Relaxed structures from a DFT study of interstitial Ru in Al2O3 (R-3c)

They can include metastable forms and reference structures, such as a clean host or a free molecule. Learned potentials proposed many of the starting structures, and made any amorphous part.

A periodic cell (Al152O228Ru, charge +1, net moment 1 μB), relaxed in r2SCAN:
381
Lattice="4.7594 8.2436 12.996 -4.7594 8.2436 -12.996 -11.8986 6.8697 8.664" pbc="T T T"
Al -4.755 8.238 -11.081
Al -7.138 9.608 -10.577
O -4.03 6.98 -9.756
O -4.029 9.509 -9.752
Al -9.523 10.973 -8.887
Al -4.756 8.263 -8.441
O -3.098 5.611 -7.613
O -3.104 8.14 -7.596
O -5.486 9.74 -7.591
O -8.064 10.993 -7.575
O -3.3 11.002 -7.588
O -10.249 12.255 -7.572
Al -7.141 9.627 -6.751
Al -2.359 6.884 -6.282
Al -4.763 11.014 -6.265
Al -9.524 10.997 -6.246
O -4.042 6.806 -5.489
O -6.423 8.39 -5.463
O -8.607 9.627 -5.415
O -3.833 9.644 -5.433
O -6.415 10.899 -5.422
O -8.792 12.483 -5.411
O -4.029 12.487 -5.416
O -10.977 13.74 -5.411
Al -2.359 4.113 -4.576
Al -4.777 8.315 -4.616
Al -11.901 12.367 -4.572
Al -7.14 12.381 -4.573
Al -2.377 12.374 -4.577
Al -4.782 5.562 -4.404
Al -7.155 9.644 -4.102
Al -2.371 9.634 -4.1
Al -14.276 13.739 -4.092
Al -9.523 13.741 -4.084
Al -4.756 13.745 -4.092
O -5.628 7.151 -3.401
O -3.005 5.424 -3.286
O -8.095 8.276 -3.258
O -3.315 8.257 -3.268
O -5.49 9.576 -3.265
O -3.104 11.113 -3.254
O -3.105 13.632 -3.253
O -15.004 15.223 -3.251
O -10.264 9.515 -3.245
O -7.875 11.115 -3.249
O -10.444 12.368 -3.247
O -5.686 12.386 -3.249
O -12.628 13.629 -3.249
O -7.874 13.632 -3.247
O -10.251 15.224 -3.247
Al -7.207 6.906 -2.439
Al -2.322 6.934 -2.411
Al -9.524 10.998 -2.407
Al -4.755 11.037 -2.413
Al -11.9 15.113 -2.409
Al -7.146 15.109 -2.404
Ru -4.759 5.496 -2.166
Al -4.781 8.328 -1.957
Al -2.312 4.086 -1.893
Al -11.898 12.367 -1.926
Al -7.147 12.368 -1.922
Al -2.373 12.37 -1.928
Al -14.277 16.49 -1.928
O -1.425 2.716 -1.074
O -1.653 5.617 -1.07
O -3.804 6.987 -1.065
O -6.415 8.122 -1.094
O -1.62 8.15 -1.083
O -8.794 9.732 -1.083
O -4.026 9.755 -1.089
O -10.979 10.994 -1.081
O -6.22 10.995 -1.082
O -1.453 10.995 -1.086
O -13.547 12.254 -1.091
O -8.794 12.255 -1.081
O -4.029 12.262 -1.087
O -6.414 13.847 -1.079
O -1.645 13.847 -1.085
O -11.172 13.851 -1.082
O -13.354 15.116 -1.089
O -8.601 15.11 -1.08
O -3.833 15.093 -1.082
O -11.171 16.376 -1.082
O -3.892 3.84 -0.931
Al -14.273 13.744 -0.264
Al -7.145 9.623 -0.243
Al -2.375 9.631 -0.244
Al -9.523 13.738 -0.24
Al -4.763 13.734 -0.24
Al -4.737 5.43 0.072
Al 0.009 2.739 0.245
Al -7.16 6.879 0.244
Al -9.521 10.993 0.242
Al -4.762 10.991 0.239
Al 0.006 10.992 0.239
Al -11.895 15.116 0.239
Al -7.143 15.105 0.245
Al -2.379 15.099 0.241
Al -2.346 6.886 0.255
O -0.913 1.365 1.083
O -3.096 2.602 1.131
O -0.728 4.23 1.084
O -3.275 5.511 1.145
O -5.5 6.74 1.122
O -0.718 6.761 1.091
O -7.87 8.354 1.081
O -3.106 8.352 1.087
O -10.441 9.618 1.083
O -5.68 9.607 1.076
O -0.92 9.618 1.082
O -12.628 10.881 1.083
O -7.868 10.876 1.082
O -3.11 10.876 1.079
O -10.248 12.475 1.084
O -5.49 12.469 1.083
O -0.728 12.474 1.079
O -12.818 13.74 1.079
O -8.063 13.735 1.086
O -3.303 13.73 1.083
O -10.249 15 1.084
O -5.49 14.992 1.084
O -0.727 14.996 1.079
O -12.627 16.6 1.08
O -7.871 16.593 1.087
O -3.104 16.58 1.091
O -10.442 17.86 1.085
O -5.477 4.185 1.157
Al -9.523 8.244 1.926
Al 0.008 8.25 1.928
Al -4.757 8.251 1.937
Al -11.894 12.365 1.922
Al -7.142 12.361 1.924
Al -2.378 12.361 1.915
Al -14.277 16.499 1.912
Al -9.522 16.484 1.926
Al -4.756 16.465 1.933
Al -2.356 4.1 1.953
Al 0.006 5.5 2.415
Al -11.895 9.617 2.406
Al -7.141 9.615 2.409
Al -2.378 9.616 2.407
Al -9.517 13.738 2.408
Al -4.764 13.728 2.405
Al -0.001 13.738 2.394
Al -7.14 17.85 2.42
Al -11.896 17.865 2.407
Al -4.759 5.492 2.567
O 0.923 4.126 3.247
O -8.79 6.98 3.249
O -10.977 8.244 3.249
O -8.789 9.503 3.247
O -4.031 9.503 3.249
O 0.731 9.508 3.248
O -11.17 11.103 3.25
O -6.411 11.097 3.246
O -1.654 11.1 3.242
O -13.359 12.369 3.244
O -8.597 12.362 3.249
O -3.841 12.358 3.246
O 0.921 12.366 3.244
O -11.169 13.628 3.248
O -6.411 13.622 3.249
O -1.652 13.625 3.241
O -13.55 15.23 3.246
O -4.036 15.215 3.245
O -10.976 16.489 3.248
O -1.456 16.486 3.244
O -13.547 17.756 3.245
O -11.169 19.348 3.248
O -1.645 2.857 3.26
O -3.829 4.111 3.284
O -6.421 5.381 3.281
O -1.645 5.383 3.261
O -4.024 6.988 3.279
O 0.731 6.985 3.253
O -6.216 8.239 3.251
O -1.456 8.246 3.251
O -8.791 15.223 3.25
O -6.22 16.477 3.256
O -8.791 17.749 3.252
O -4.033 17.739 3.259
Al 0.009 2.753 4.088
Al -7.15 6.878 4.107
Al -2.362 6.875 4.108
Al -9.515 10.988 4.089
Al -4.765 10.988 4.088
Al -0.001 10.989 4.074
Al -11.892 15.118 4.086
Al -7.143 15.106 4.092
Al -2.386 15.114 4.068
Al -9.523 19.233 4.093
Al -2.374 4.122 4.596
Al -9.519 8.241 4.573
Al -4.759 8.246 4.59
Al 0.005 8.248 4.576
Al -11.886 12.365 4.572
Al -7.141 12.363 4.572
Al -2.398 12.361 4.557
Al -9.514 16.489 4.575
Al -4.768 16.482 4.576
Al -11.895 20.61 4.572
O -0.724 4.021 5.419
O -7.871 5.608 5.423
O -3.107 5.61 5.423
O 1.652 5.614 5.415
O -10.439 6.868 5.413
O -5.681 6.869 5.421
O -0.919 6.878 5.419
O -7.869 8.131 5.415
O -3.106 8.136 5.423
O 1.651 8.139 5.418
O -10.238 9.726 5.413
O -5.491 9.728 5.417
O -0.729 9.732 5.415
O -12.799 10.979 5.422
O -8.059 10.989 5.414
O -3.304 10.99 5.413
O 1.456 10.996 5.413
O -0.736 12.247 5.386
O -10.243 12.253 5.415
O -5.491 12.25 5.412
O -7.866 13.848 5.415
O -12.601 13.862 5.412
O -3.115 13.853 5.403
O -10.431 15.118 5.417
O -5.683 15.11 5.417
O -0.931 15.124 5.38
O -12.623 16.38 5.412
O -7.867 16.375 5.417
O -3.115 16.378 5.404
O -10.247 17.973 5.414
O -5.491 17.97 5.42
O -12.817 19.239 5.412
O -8.064 19.232 5.421
O -10.246 20.498 5.414
Al 0 13.743 6.097
Al -4.766 13.735 6.25
Al -4.759 5.498 6.27
Al 0.004 5.507 6.259
Al -11.872 9.599 6.257
Al -7.143 9.616 6.258
Al -2.382 9.619 6.257
Al -9.512 13.737 6.256
Al -11.896 17.868 6.253
Al -7.141 17.859 6.261
Al -7.14 6.867 6.748
Al -2.382 6.875 6.749
Al 2.382 6.874 6.74
Al -9.514 10.993 6.74
Al -4.768 10.986 6.736
Al -0.003 10.984 6.727
Al -11.865 15.129 6.74
Al -7.14 15.114 6.74
Al -2.403 15.135 6.711
Al -9.518 19.235 6.742
O 0.74 12.496 7.542
O -1.485 13.725 7.52
O -1.457 5.506 7.582
O -8.788 6.756 7.582
O -4.032 6.762 7.585
O 0.73 6.766 7.581
O -11.154 8.346 7.577
O -6.412 8.354 7.58
O -1.65 8.359 7.586
O -8.596 9.617 7.58
O -3.84 9.617 7.582
O 0.92 9.629 7.588
O -11.164 10.878 7.583
O -6.412 10.879 7.581
O -1.653 10.884 7.577
O -8.788 12.477 7.581
O -4.042 12.475 7.574
O -10.972 13.74 7.582
O -6.22 13.739 7.581
O -8.788 15.002 7.583
O -4.032 15.006 7.58
O -11.16 16.607 7.582
O -6.414 16.6 7.581
O -8.597 17.862 7.583
O -11.167 19.125 7.579
O -6.414 19.126 7.583
O -8.79 20.72 7.582
O -10.974 21.981 7.579
Al -9.513 8.239 8.422
Al -4.766 8.243 8.425
Al 0.002 8.245 8.426
Al -2.414 12.35 8.41
Al -11.884 12.363 8.428
Al -7.142 12.363 8.422
Al -9.513 16.488 8.424
Al -4.769 16.496 8.419
Al -11.895 20.608 8.416
Al -7.145 9.617 8.904
Al -2.385 9.604 8.908
Al 2.385 9.612 8.908
Al -9.516 13.742 8.906
Al -4.775 13.742 8.9
Al -7.146 17.866 8.907
O -8.061 8.243 9.745
O 1.46 8.24 9.746
O -10.245 9.505 9.747
O -5.499 9.499 9.747
O -7.871 11.103 9.746
O -3.139 11.085 9.747
O -0.956 12.249 9.73
O -10.439 12.366 9.748
O -5.687 12.366 9.746
O -7.87 13.628 9.748
O -3.107 13.618 9.735
O -10.246 15.226 9.747
O -5.494 15.227 9.745
O -8.062 16.488 9.748
O -10.246 17.751 9.748
O -7.87 19.349 9.746
O -10.44 20.608 9.743
O -0.731 6.974 9.752
O -3.306 8.24 9.75
O -0.734 9.48 9.754
O 1.655 11.113 9.758
Al 2.387 6.867 10.587
Al 0.021 10.907 10.622
Al -9.518 10.991 10.588
Al -4.794 10.977 10.589
Al -7.145 15.112 10.588
Al -9.518 19.238 10.58
Al -4.763 8.237 11.075
Al -0.005 8.199 11.077
Al -2.438 12.301 11.075
Al -7.146 12.368 11.072
Al -9.516 16.489 11.07
Al -4.787 16.506 11.071
O -1.656 8.122 11.918
O 3.115 8.12 11.913
O -8.792 9.73 11.911
O -4.035 9.725 11.916
O 0.731 9.66 11.929
O -6.228 10.987 11.911
O -1.445 10.979 11.932
O -4.057 12.243 11.916
O -8.792 12.257 11.914
O -6.416 13.852 11.913
O -8.6 15.116 11.914
O -3.86 15.126 11.906
O -6.42 16.379 11.915
O -8.789 17.974 11.913
O -1.755 13.811 11.951
Al -7.145 9.616 12.754
Al -2.389 9.601 12.764
Al 2.395 9.591 12.766
Al -9.518 13.743 12.756
Al -4.773 13.74 12.756
Al -7.139 17.864 12.755
Al -9.516 10.999 13.236
Al -4.766 10.987 13.243
Al -7.143 15.117 13.239
Al -9.508 19.227 13.221
Al 0.017 10.921 13.281
O -0.927 9.591 14.097
O -7.868 10.883 14.078
O -3.108 10.876 14.082
O -5.49 12.477 14.08
O -8.061 13.744 14.08
O -3.3 13.736 14.084
O -5.489 15.003 14.078
O -7.869 16.602 14.081
Al -7.141 12.367 14.92
Al -2.401 12.351 14.946
Al -9.518 16.49 14.92
Al -4.764 13.74 15.407
O -8.595 12.37 16.243
O -3.84 12.365 16.249
O -6.41 13.63 16.244
O -8.79 15.229 16.246
O -8.789 17.751 16.247
O -1.656 11.096 16.261
Al -7.138 15.112 17.086
Al -2.386 12.361 17.593
O -7.865 13.85 18.409
O -7.864 16.373 18.411
Al -4.761 13.738 19.254
Al -7.134 15.107 19.735
